Relaxed structures from a DFT study of Al on Hf's site next to interstitial H in HfO2 (Pca21)

They can include metastable forms and reference structures, such as a clean host or a free molecule. Learned potentials proposed many of the starting structures, and made any amorphous part.

A periodic cell (AlHHf47O96), relaxed in HSE06:
145
Lattice="-5.245 -10.0681 5.0615 -5.245 5.0341 -10.1229 5.245 -5.0341 -10.1229" pbc="T T T"
Hf -0.158 -1.182 -17.705
O -1.421 -4.837 -16.459
O -1.423 0.183 -16.448
O -0.707 -2.169 -15.895
Hf -2.472 -6.192 -15.186
Hf 0.163 -3.86 -15.182
Hf -2.458 -1.17 -15.177
O -3.845 -5.215 -13.903
O -1.229 -4.842 -13.939
O -3.849 -0.184 -13.93
O -1.212 0.188 -13.911
O -4.536 -7.887 -13.364
O -1.916 -7.218 -13.402
O -4.541 -2.852 -13.384
O 0.706 -2.87 -13.364
O -1.92 -2.166 -13.367
Hf -0.193 -6.211 -12.66
Hf -2.798 -3.858 -12.651
Hf 2.476 -3.871 -12.669
Hf -2.796 1.176 -12.664
Hf -2.796 -8.877 -12.623
Hf -5.41 -6.193 -12.634
Hf -0.167 -1.18 -12.64
O -4.037 -10.252 -11.373
O -1.414 -9.897 -11.381
O 1.248 -5.257 -11.419
O -1.4 -4.841 -11.434
O 3.85 -4.847 -11.385
O -4.017 -0.206 -11.391
O -1.417 0.184 -11.378
O -4.03 -5.22 -11.342
O -0.715 -7.222 -10.88
O -3.331 -2.857 -10.855
O 1.953 -2.856 -10.873
O -3.327 2.159 -10.852
O -3.324 -7.883 -10.826
O -5.961 -7.217 -10.848
O -5.932 -2.175 -10.823
O -0.714 -2.189 -10.826
Hf 0.238 -3.896 -10.196
Hf -2.466 -1.182 -10.163
Hf -2.453 -11.24 -10.11
Hf -5.066 -8.883 -10.113
Hf 0.165 -8.878 -10.119
Hf -2.44 -6.157 -10.069
Hf 2.818 -6.221 -10.119
Hf -5.067 1.165 -10.121
Hf -5.024 -3.847 -10.042
O -1.034 -4.949 -8.997
O -1.21 -9.882 -8.852
O 1.495 -5.191 -8.872
O -6.448 0.18 -8.867
O -3.838 -10.256 -8.84
O -3.735 -5.133 -8.762
O -6.435 -4.865 -8.842
O 4.07 -4.855 -8.85
O -3.806 -0.235 -8.849
O -1.205 0.025 -8.838
H -1.369 -3.239 -8.472
O -1.908 -12.243 -8.317
O -4.535 -7.875 -8.325
O 0.712 -7.874 -8.327
O -7.158 -7.21 -8.31
O -1.91 -7.224 -8.312
O 3.351 -7.215 -8.313
O 0.679 -2.855 -8.34
O -7.164 -2.18 -8.314
O -4.529 2.155 -8.318
O -4.549 -2.892 -8.198
O -1.98 -2.519 -8.236
Hf -0.165 -11.237 -7.584
Hf -2.798 -8.883 -7.583
Hf 2.445 -8.883 -7.596
Hf -5.401 -6.204 -7.569
Hf -0.187 -6.178 -7.606
Hf -8.038 -3.862 -7.578
Hf 2.468 -3.853 -7.59
Hf -5.423 -1.185 -7.575
Hf -2.795 1.156 -7.574
Hf -0.101 -1.178 -7.524
Al -3.122 -3.85 -7.325
O -1.551 -4.793 -6.462
O -4.042 -10.251 -6.306
O 1.202 -10.235 -6.319
O -1.415 -9.863 -6.32
O -9.28 -5.228 -6.317
O -4.091 -5.16 -6.301
O 1.18 -5.194 -6.34
O -6.68 -4.85 -6.306
O -4.041 -0.186 -6.327
O -1.413 0.172 -6.326
O -0.695 -12.228 -5.777
O -3.358 -7.874 -5.788
O 1.905 -7.877 -5.789
O -5.95 -7.215 -5.778
O -0.725 -7.163 -5.772
O -8.58 -2.854 -5.79
O -3.365 -2.857 -5.752
O 1.895 -2.836 -5.805
O -5.974 -2.154 -5.766
O -0.698 -2.147 -5.75
O -3.331 2.174 -5.789
Hf -2.442 -11.237 -5.055
Hf 0.155 -8.862 -5.06
Hf -7.703 -6.221 -5.05
Hf -2.473 -6.156 -5.112
Hf 0.139 -3.855 -5.083
Hf 0.177 -13.922 -5.049
Hf -5.078 -8.903 -5.03
Hf -5.127 -3.838 -5.014
Hf -2.467 -1.194 -5.048
O -3.809 -10.249 -3.776
O -1.204 -9.87 -3.789
O -9.066 -5.225 -3.778
O -3.85 -5.232 -3.788
O -6.469 -4.871 -3.772
O -1.23 -4.842 -3.841
O -3.843 -0.186 -3.808
O -1.21 0.185 -3.793
O -1.911 -12.236 -3.257
O -7.138 -7.266 -3.276
O -1.923 -7.19 -3.254
O 0.703 -2.868 -3.265
O -4.552 -7.924 -3.23
O -4.546 -2.869 -3.228
O -1.923 -2.171 -3.236
Hf -2.765 -8.875 -2.519
Hf -5.411 -6.218 -2.518
Hf -0.184 -6.212 -2.541
Hf -2.802 -3.865 -2.526
Hf -0.162 -1.18 -2.528
O -4.025 -10.245 -1.253
O -1.405 -9.882 -1.251
O -4.033 -5.224 -1.259
O -1.398 -4.852 -1.286
O -3.326 -7.892 -0.711
O -5.957 -7.215 -0.717
O -3.312 -2.878 -0.708
O -0.686 -2.187 -0.723
Hf -2.437 -11.245 0.014
Hf -5.074 -8.882 0.018
Hf -2.442 -6.209 0.006
O -3.828 -10.254 1.272
O -3.831 -5.222 1.273
O -4.542 -7.895 1.815

A periodic cell (AlHHf47O96, charge -2), relaxed in HSE06:
145
Lattice="-5.245 -10.0681 5.0615 -5.245 5.0341 -10.1229 5.245 -5.0341 -10.1229" pbc="T T T"
Hf -0.131 -1.171 -17.68
O -1.441 -4.857 -16.415
O -1.429 0.203 -16.432
O -0.695 -2.161 -15.887
Hf -2.446 -1.18 -15.186
Hf -5.011 -8.875 -15.113
Hf -2.422 -6.264 -15.132
Hf 0.175 -3.874 -15.125
O -3.797 -5.23 -13.908
O -1.143 -5.012 -13.877
O -3.813 -0.19 -13.91
O -1.216 0.177 -13.902
O -4.533 -2.868 -13.372
O -1.896 -2.223 -13.407
O -4.499 -7.887 -13.304
O -1.895 -7.45 -13.292
O 0.704 -2.834 -13.338
Hf -0.222 -6.454 -12.552
Hf -5.408 -6.215 -12.648
Hf -2.773 -3.877 -12.637
Hf 2.501 -3.832 -12.632
Hf -0.167 -1.173 -12.643
Hf -2.786 1.188 -12.631
Al -2.98 -8.811 -12.475
O -1.546 -9.862 -11.525
O -4.07 -10.184 -11.378
O 1.224 -5.273 -11.416
O -4.05 -5.211 -11.39
O -1.428 -4.883 -11.385
O 3.863 -4.829 -11.354
O -4.031 -0.19 -11.383
O -1.414 0.169 -11.37
O -3.337 -7.887 -10.85
O -3.325 -2.864 -10.858
O -5.958 -2.165 -10.868
O -0.714 -2.202 -10.859
O -5.961 -7.188 -10.842
O 1.915 -2.872 -10.812
O -3.32 2.186 -10.848
O -0.713 -7.13 -10.643
Hf -2.48 -11.191 -10.176
Hf 0.167 -8.911 -10.206
Hf 0.173 -3.898 -10.153
Hf -5.097 -8.877 -10.109
Hf -2.495 -6.219 -10.096
Hf 2.831 -6.186 -10.093
Hf -5.094 -3.847 -10.138
Hf -2.447 -1.181 -10.111
Hf -5.06 1.187 -10.119
O -3.845 -10.25 -8.854
O -1.23 -9.86 -8.917
O -3.869 -5.221 -8.868
O 1.42 -5.216 -8.862
O -6.467 -4.844 -8.89
O -1.207 -4.848 -8.864
O -6.457 0.194 -8.854
O 4.075 -4.857 -8.829
O -3.824 -0.177 -8.848
O -1.196 0.171 -8.835
O -7.155 -7.22 -8.353
O -4.543 -2.846 -8.371
O -1.902 -2.19 -8.35
O -1.913 -12.216 -8.325
O -4.54 -7.893 -8.315
O 0.69 -7.911 -8.294
O 3.331 -7.19 -8.265
O 0.696 -2.868 -8.31
O -7.166 -2.175 -8.336
O -4.526 2.2 -8.335
O -1.964 -7.174 -8.245
Hf -0.171 -11.223 -7.609
Hf -2.8 -8.892 -7.586
Hf 2.44 -8.895 -7.588
Hf -5.44 -6.212 -7.599
Hf -0.173 -6.229 -7.597
Hf -2.775 -3.877 -7.645
Hf 2.442 -3.856 -7.585
Hf -8.039 -3.844 -7.595
Hf -5.421 -1.173 -7.589
Hf -0.196 -1.197 -7.551
Hf -2.793 1.165 -7.551
O -6.661 -4.857 -6.389
O -4.035 -10.258 -6.316
O 1.207 -10.262 -6.315
O -1.41 -9.884 -6.349
O -4.02 -5.255 -6.339
O -9.26 -5.213 -6.274
O 1.208 -5.228 -6.329
O -1.41 -4.853 -6.339
O -4.09 -0.183 -6.312
O -1.462 0.158 -6.282
O -3.299 -2.858 -5.971
O -5.994 -2.217 -5.86
O -0.694 -12.238 -5.764
O -3.318 -7.908 -5.76
O 1.915 -7.895 -5.778
O -5.961 -7.246 -5.837
O -0.701 -7.209 -5.769
O -8.577 -2.847 -5.8
O 1.908 -2.85 -5.801
O -3.373 2.223 -5.821
O -0.722 -2.188 -5.748
Hf -2.442 -11.245 -5.053
Hf 0.184 -8.895 -5.057
Hf -2.443 -6.196 -5.051
Hf -5.032 -3.857 -5.131
Hf 0.169 -3.866 -5.054
Hf -5.077 -8.883 -5.043
Hf -7.674 -6.161 -5.004
Hf -2.544 -1.278 -4.941
O -6.253 -4.993 -3.964
O -3.823 -10.255 -3.78
O -1.197 -9.891 -3.81
O -3.777 -5.121 -3.779
O -1.18 -4.866 -3.816
O -3.699 0.015 -3.847
O -1.155 0.161 -3.753
O -8.944 -5.107 -3.711
O -4.243 -2.472 -3.732
O -1.906 -12.252 -3.253
O -4.528 -7.862 -3.266
O -7.143 -7.25 -3.256
O 0.731 -2.861 -3.252
O -1.915 -7.209 -3.249
O -1.845 -2.194 -3.164
Hf -2.808 -8.88 -2.522
Hf -5.433 -6.169 -2.538
Hf -0.167 -6.194 -2.541
Hf -2.885 -3.805 -2.454
Hf -0.129 -1.167 -2.493
H -4.946 -3.484 -2.015
O -4.063 -10.254 -1.253
O -1.426 -9.881 -1.286
O -1.407 -4.819 -1.286
O -3.977 -5.357 -1.224
O -3.323 -7.937 -0.694
O -5.98 -7.194 -0.716
O -0.675 -2.149 -0.674
O -3.262 -2.88 -0.611
Hf -2.467 -11.228 -0.007
Hf -5.114 -8.891 0.015
Hf -2.451 -6.213 -0.008
O -3.82 -10.255 1.288
O -3.846 -5.223 1.267
O -4.551 -7.888 1.812

A periodic cell (AlHHf47O96), relaxed in DD-r2SCAN (21.2% exact exchange):
145
Lattice="-5.2256 -10.0338 5.043 -5.2256 5.0169 -10.086 5.2256 -5.0169 -10.086" pbc="T T T"
Hf -0.16 -1.176 -17.641
O -1.41 -4.814 -16.4
O -1.412 0.188 -16.388
O -0.701 -2.154 -15.824
Hf -2.466 -6.169 -15.131
Hf 0.159 -3.849 -15.126
Hf -2.453 -1.163 -15.122
O -3.842 -5.202 -13.854
O -1.235 -4.819 -13.888
O -3.845 -0.189 -13.88
O -1.218 0.194 -13.861
O -4.529 -7.867 -13.304
O -1.918 -7.185 -13.342
O 0.694 -2.867 -13.302
O -4.534 -2.849 -13.324
O -1.923 -2.151 -13.306
Hf -2.787 -8.849 -12.577
Hf -5.392 -6.17 -12.588
Hf -0.193 -6.188 -12.614
Hf 2.463 -3.859 -12.622
Hf -2.79 -3.847 -12.606
Hf -0.169 -1.174 -12.594
Hf -2.788 1.171 -12.617
O 1.246 -5.244 -11.376
O -1.39 -4.818 -11.392
O -3.999 -0.21 -11.351
O -4.017 -10.223 -11.332
O -1.404 -9.858 -11.34
O -4.011 -5.207 -11.303
O 3.84 -4.825 -11.344
O -1.407 0.19 -11.336
O -3.309 -7.863 -10.775
O -5.935 -7.185 -10.796
O -0.71 -7.191 -10.83
O -3.316 -2.854 -10.805
O 1.948 -2.853 -10.82
O -5.906 -2.16 -10.771
O -0.708 -2.174 -10.774
O -3.311 2.145 -10.8
Hf 0.231 -3.886 -10.158
Hf -2.447 -11.2 -10.073
Hf -5.051 -8.856 -10.077
Hf 0.161 -8.851 -10.082
Hf 2.804 -6.198 -10.082
Hf -2.46 -1.178 -10.125
Hf -5.052 1.159 -10.084
Hf -2.435 -6.135 -10.032
Hf -5.008 -3.837 -10.006
O -1.04 -4.929 -8.962
O -3.834 -10.227 -8.809
O -1.216 -9.843 -8.82
O 1.479 -5.18 -8.839
O -6.42 -4.842 -8.809
O 4.044 -4.832 -8.818
O -3.803 -0.24 -8.818
O -1.212 0.034 -8.805
O -6.435 0.185 -8.835
O -3.731 -5.122 -8.73
H -1.362 -3.211 -8.429
O -1.911 -12.194 -8.274
O -4.527 -7.855 -8.283
O 0.701 -7.854 -8.286
O -7.14 -7.178 -8.267
O -1.911 -7.193 -8.269
O 3.33 -7.183 -8.271
O 0.668 -2.853 -8.297
O -7.145 -2.166 -8.272
O -4.52 2.14 -8.275
O -4.536 -2.889 -8.155
O -1.978 -2.499 -8.197
Hf -0.167 -11.197 -7.557
Hf -2.79 -8.855 -7.556
Hf 2.435 -8.856 -7.569
Hf -0.187 -6.154 -7.579
Hf -8.01 -3.851 -7.551
Hf 2.456 -3.842 -7.563
Hf -5.381 -6.18 -7.542
Hf -5.404 -1.18 -7.548
Hf -0.103 -1.17 -7.499
Hf -2.786 1.149 -7.548
Al -3.108 -3.837 -7.293
O -1.54 -4.767 -6.438
O -4.023 -10.222 -6.284
O 1.202 -10.205 -6.297
O -1.405 -9.824 -6.298
O -9.241 -5.215 -6.295
O 1.181 -5.183 -6.317
O -4.07 -5.146 -6.279
O -6.65 -4.827 -6.284
O -4.02 -0.192 -6.304
O -1.402 0.178 -6.303
O -3.342 -7.854 -5.755
O 1.901 -7.858 -5.757
O -8.545 -2.851 -5.757
O 1.892 -2.834 -5.771
O -3.315 2.159 -5.755
O -0.689 -12.179 -5.744
O -5.924 -7.182 -5.745
O -0.719 -7.13 -5.74
O -3.348 -2.854 -5.72
O -5.947 -2.138 -5.732
O -0.693 -2.132 -5.719
Hf -2.467 -6.134 -5.092
Hf 0.133 -3.845 -5.067
Hf 0.173 -13.877 -5.031
Hf -2.437 -11.196 -5.036
Hf -5.064 -8.874 -5.012
Hf 0.151 -8.833 -5.042
Hf -7.677 -6.197 -5.032
Hf -5.111 -3.827 -4.996
Hf -2.461 -1.186 -5.029
O -3.806 -10.22 -3.763
O -1.21 -9.83 -3.776
O -9.042 -5.212 -3.765
O -3.846 -5.22 -3.776
O -6.456 -4.848 -3.759
O -1.236 -4.819 -3.827
O -3.839 -0.191 -3.793
O -1.216 0.19 -3.78
O -7.121 -7.233 -3.252
O -1.913 -12.187 -3.233
O -4.544 -7.905 -3.206
O -1.926 -7.158 -3.23
O -4.538 -2.867 -3.204
O 0.691 -2.865 -3.242
O -1.925 -2.156 -3.212
Hf -2.757 -8.847 -2.509
Hf -5.394 -6.195 -2.509
Hf -0.184 -6.188 -2.532
Hf -2.794 -3.854 -2.517
Hf -0.163 -1.175 -2.519
O -4.013 -5.212 -1.255
O -1.388 -4.829 -1.281
O -4.005 -10.216 -1.25
O -1.394 -9.841 -1.245
O -3.31 -7.873 -0.696
O -5.931 -7.183 -0.703
O -3.297 -2.875 -0.694
O -0.68 -2.172 -0.709
Hf -2.431 -11.205 0.014
Hf -5.058 -8.854 0.017
Hf -2.436 -6.185 0.005
O -3.823 -10.224 1.266
O -3.827 -5.21 1.267
O -4.534 -7.876 1.82

A periodic cell (AlHHf47O96, charge -2), relaxed in DD-r2SCAN (21.2% exact exchange):
145
Lattice="-5.2256 -10.0338 5.043 -5.2256 5.0169 -10.086 5.2256 -5.0169 -10.086" pbc="T T T"
Hf -0.129 -1.16 -17.617
O -1.427 -4.831 -16.355
O -1.417 0.209 -16.372
O -0.686 -2.142 -15.817
Hf -4.994 -8.846 -15.057
Hf -2.416 -6.239 -15.08
Hf 0.17 -3.859 -15.069
Hf -2.439 -1.171 -15.131
O -3.794 -5.217 -13.858
O -3.81 -0.193 -13.86
O -1.221 0.185 -13.852
O -1.152 -4.984 -13.827
O -4.523 -2.864 -13.311
O 0.695 -2.83 -13.276
O -1.896 -2.205 -13.346
O -4.484 -7.868 -13.24
O -1.891 -7.415 -13.233
Hf -5.387 -6.192 -12.603
Hf -2.763 -3.865 -12.593
Hf 2.49 -3.821 -12.584
Hf -0.168 -1.165 -12.597
Hf -2.777 1.184 -12.585
Hf -0.211 -6.419 -12.512
Al -2.964 -8.777 -12.422
O -1.537 -9.821 -11.48
O 1.229 -5.26 -11.368
O -4.026 -5.199 -11.35
O -4.048 -10.15 -11.336
O -1.412 -4.856 -11.345
O 3.857 -4.805 -11.311
O -4.01 -0.194 -11.341
O -1.403 0.176 -11.329
O -3.318 -7.865 -10.796
O -5.933 -7.154 -10.79
O -3.307 -2.861 -10.807
O 1.914 -2.868 -10.759
O -0.705 -2.184 -10.807
O -5.93 -2.149 -10.818
O -3.303 2.173 -10.796
O -0.7 -7.093 -10.597
Hf 0.164 -8.877 -10.169
Hf -2.472 -11.15 -10.137
Hf -5.08 -8.847 -10.072
Hf -2.484 -6.193 -10.062
Hf 2.819 -6.164 -10.055
Hf 0.171 -3.883 -10.114
Hf -5.075 -3.836 -10.103
Hf -2.439 -1.174 -10.074
Hf -5.043 1.182 -10.08
O -1.234 -9.818 -8.884
O -6.452 -4.819 -8.858
O -3.84 -10.219 -8.822
O -3.862 -5.209 -8.838
O 1.406 -5.203 -8.828
O -1.21 -4.825 -8.833
O 4.049 -4.831 -8.796
O -3.818 -0.182 -8.814
O -6.44 0.199 -8.822
O -1.201 0.178 -8.802
O -1.913 -12.166 -8.281
O -4.53 -7.874 -8.271
O 0.681 -7.89 -8.25
O -7.137 -7.186 -8.312
O 0.686 -2.863 -8.267
O -4.534 -2.843 -8.331
O -7.147 -2.159 -8.294
O -1.901 -2.176 -8.311
O -4.517 2.185 -8.29
O 3.313 -7.156 -8.221
O -1.962 -7.141 -8.206
Hf -0.17 -11.182 -7.581
Hf -2.788 -8.862 -7.56
Hf 2.433 -8.865 -7.562
Hf -5.421 -6.188 -7.573
Hf -0.172 -6.203 -7.569
Hf -2.767 -3.865 -7.619
Hf -8.01 -3.831 -7.568
Hf 2.433 -3.844 -7.557
Hf -5.401 -1.166 -7.561
Hf -0.197 -1.189 -7.523
Hf -2.784 1.161 -7.523
O -6.63 -4.834 -6.365
O -4.012 -10.227 -6.293
O 1.212 -10.233 -6.293
O -1.396 -9.842 -6.325
O -9.219 -5.198 -6.254
O -4 -5.242 -6.318
O 1.21 -5.214 -6.305
O -1.398 -4.829 -6.316
O -4.067 -0.189 -6.282
O -1.451 0.164 -6.259
O -3.282 -2.854 -5.945
O -5.935 -7.212 -5.805
O -8.542 -2.844 -5.769
O 1.905 -2.845 -5.767
O -5.97 -2.203 -5.832
O -3.355 2.209 -5.785
O -0.686 -12.187 -5.728
O -3.301 -7.887 -5.727
O 1.914 -7.874 -5.745
O -0.693 -7.174 -5.735
O -0.718 -2.17 -5.712
Hf -5.017 -3.845 -5.115
Hf -2.435 -11.203 -5.034
Hf -5.061 -8.854 -5.025
Hf 0.181 -8.865 -5.039
Hf -2.437 -6.171 -5.032
Hf -7.648 -6.138 -4.986
Hf 0.164 -3.852 -5.035
Hf -2.543 -1.271 -4.921
O -6.242 -4.964 -3.944
O -3.819 -10.225 -3.766
O -1.203 -9.848 -3.795
O -3.773 -5.108 -3.766
O -1.19 -4.836 -3.797
O -3.707 0.002 -3.817
O -8.925 -5.101 -3.698
O -4.229 -2.468 -3.721
O -1.165 0.169 -3.741
O -1.905 -12.201 -3.228
O -4.518 -7.84 -3.243
O -7.124 -7.217 -3.233
O -1.915 -7.174 -3.226
O 0.72 -2.856 -3.227
O -1.847 -2.175 -3.135
Hf -2.798 -8.851 -2.514
Hf -0.169 -6.169 -2.531
Hf -5.414 -6.144 -2.529
Hf -0.131 -1.158 -2.483
Hf -2.871 -3.796 -2.447
H -4.921 -3.462 -1.999
O -1.414 -9.84 -1.282
O -1.395 -4.796 -1.28
O -4.041 -10.222 -1.249
O -3.959 -5.34 -1.223
O -3.306 -7.914 -0.68
O -5.953 -7.16 -0.702
O -0.665 -2.131 -0.657
O -3.24 -2.881 -0.593
Hf -2.46 -11.186 -0.007
Hf -5.098 -8.861 0.015
Hf -2.444 -6.189 -0.007
O -3.816 -10.223 1.281
O -3.841 -5.208 1.261
O -4.542 -7.867 1.816

A periodic cell (AlHHf47O96), relaxed in r2SCAN:
145
Lattice="-5.2462 -10.0603 5.0588 -5.2462 5.0301 -10.1176 5.2462 -5.0301 -10.1176" pbc="T T T"
Hf -0.16 -1.18 -17.698
O -1.421 -4.825 -16.449
O -1.422 0.19 -16.438
O -0.702 -2.16 -15.874
Hf -2.475 -6.185 -15.181
Hf 0.16 -3.859 -15.176
Hf -2.461 -1.166 -15.172
O -3.852 -5.218 -13.894
O -1.235 -4.83 -13.93
O -3.856 -0.192 -13.922
O -1.218 0.196 -13.902
O -1.927 -7.205 -13.384
O -4.554 -2.856 -13.364
O -4.548 -7.887 -13.345
O 0.695 -2.873 -13.344
O -1.931 -2.158 -13.348
Hf -0.196 -6.204 -12.655
Hf 2.473 -3.869 -12.663
Hf -2.8 1.174 -12.66
Hf -2.799 -8.871 -12.618
Hf -5.413 -6.186 -12.629
Hf -2.802 -3.856 -12.647
Hf -0.17 -1.177 -12.636
O -4.037 -10.251 -11.365
O -1.414 -9.883 -11.374
O 1.247 -5.26 -11.409
O -1.401 -4.83 -11.425
O 3.85 -4.836 -11.377
O -4.019 -0.212 -11.384
O -1.417 0.193 -11.37
O -4.032 -5.224 -11.335
O -0.711 -7.211 -10.863
O 1.958 -2.86 -10.854
O -3.32 -7.883 -10.808
O -5.957 -7.205 -10.83
O -3.327 -2.861 -10.839
O -5.928 -2.167 -10.805
O -0.709 -2.181 -10.809
O -3.322 2.152 -10.834
Hf 0.233 -3.894 -10.192
Hf -2.47 -1.179 -10.159
Hf -2.457 -11.23 -10.106
Hf -5.07 -8.879 -10.111
Hf 0.162 -8.874 -10.116
Hf -2.445 -6.151 -10.065
Hf 2.815 -6.215 -10.116
Hf -5.071 1.162 -10.119
Hf -5.028 -3.846 -10.04
O -1.039 -4.942 -8.988
O 1.49 -5.195 -8.864
O -6.456 0.187 -8.861
O -3.844 -10.255 -8.834
O -1.216 -9.867 -8.846
O -3.736 -5.132 -8.755
O -6.44 -4.854 -8.834
O 4.066 -4.844 -8.843
O -3.813 -0.243 -8.843
O -1.212 0.035 -8.831
H -1.371 -3.223 -8.471
O -1.92 -12.227 -8.3
O -4.546 -7.873 -8.31
O 0.702 -7.875 -8.312
O -7.17 -7.198 -8.292
O -1.92 -7.212 -8.294
O 3.342 -7.203 -8.296
O 0.671 -2.859 -8.324
O -7.175 -2.172 -8.297
O -4.54 2.146 -8.301
O -4.558 -2.894 -8.182
O -1.988 -2.507 -8.226
Hf -0.168 -11.226 -7.583
Hf -2.801 -8.878 -7.581
Hf 2.444 -8.879 -7.595
Hf -5.403 -6.197 -7.567
Hf -0.186 -6.173 -7.604
Hf -8.042 -3.861 -7.576
Hf 2.467 -3.851 -7.588
Hf -5.426 -1.182 -7.574
Hf -2.797 1.152 -7.573
Hf -0.104 -1.174 -7.524
Al -3.121 -3.846 -7.318
O -1.55 -4.78 -6.458
O -4.043 -10.25 -6.301
O 1.202 -10.233 -6.314
O -1.415 -9.848 -6.315
O -9.283 -5.23 -6.312
O -4.091 -5.16 -6.297
O 1.182 -5.198 -6.335
O -6.681 -4.838 -6.301
O -4.041 -0.193 -6.322
O -1.413 0.18 -6.32
O -0.69 -12.212 -5.761
O -3.355 -7.874 -5.773
O 1.91 -7.877 -5.775
O -5.945 -7.201 -5.763
O -0.721 -7.15 -5.756
O -8.577 -2.857 -5.775
O 1.901 -2.842 -5.787
O -5.97 -2.144 -5.75
O -3.326 2.166 -5.773
O -3.361 -2.859 -5.736
O -0.696 -2.14 -5.738
Hf -2.446 -11.226 -5.054
Hf 0.152 -8.856 -5.059
Hf -2.477 -6.151 -5.111
Hf 0.134 -3.855 -5.085
Hf 0.173 -13.912 -5.049
Hf -5.083 -8.897 -5.029
Hf -7.708 -6.214 -5.05
Hf -5.132 -3.836 -5.012
Hf -2.47 -1.189 -5.046
O -3.815 -10.248 -3.773
O -1.21 -9.855 -3.785
O -9.073 -5.227 -3.774
O -3.856 -5.237 -3.785
O -6.477 -4.859 -3.768
O -1.237 -4.831 -3.838
O -3.85 -0.193 -3.803
O -1.215 0.192 -3.789
O -7.15 -7.253 -3.262
O 0.691 -2.873 -3.252
O -1.921 -12.22 -3.243
O -4.563 -7.925 -3.215
O -1.934 -7.178 -3.239
O -4.558 -2.874 -3.213
O -1.934 -2.162 -3.221
Hf -2.768 -8.87 -2.518
Hf -5.415 -6.212 -2.519
Hf -0.186 -6.204 -2.543
Hf -2.805 -3.864 -2.528
Hf -0.164 -1.178 -2.529
O -4.025 -10.245 -1.251
O -4.033 -5.228 -1.257
O -1.398 -4.84 -1.284
O -1.405 -9.865 -1.247
O -3.322 -7.893 -0.698
O -5.953 -7.202 -0.704
O -3.308 -2.882 -0.696
O -0.681 -2.178 -0.71
Hf -2.44 -11.235 0.012
Hf -5.078 -8.877 0.016
Hf -2.445 -6.202 0.003
O -3.834 -10.253 1.273
O -3.837 -5.227 1.273
O -4.554 -7.896 1.826
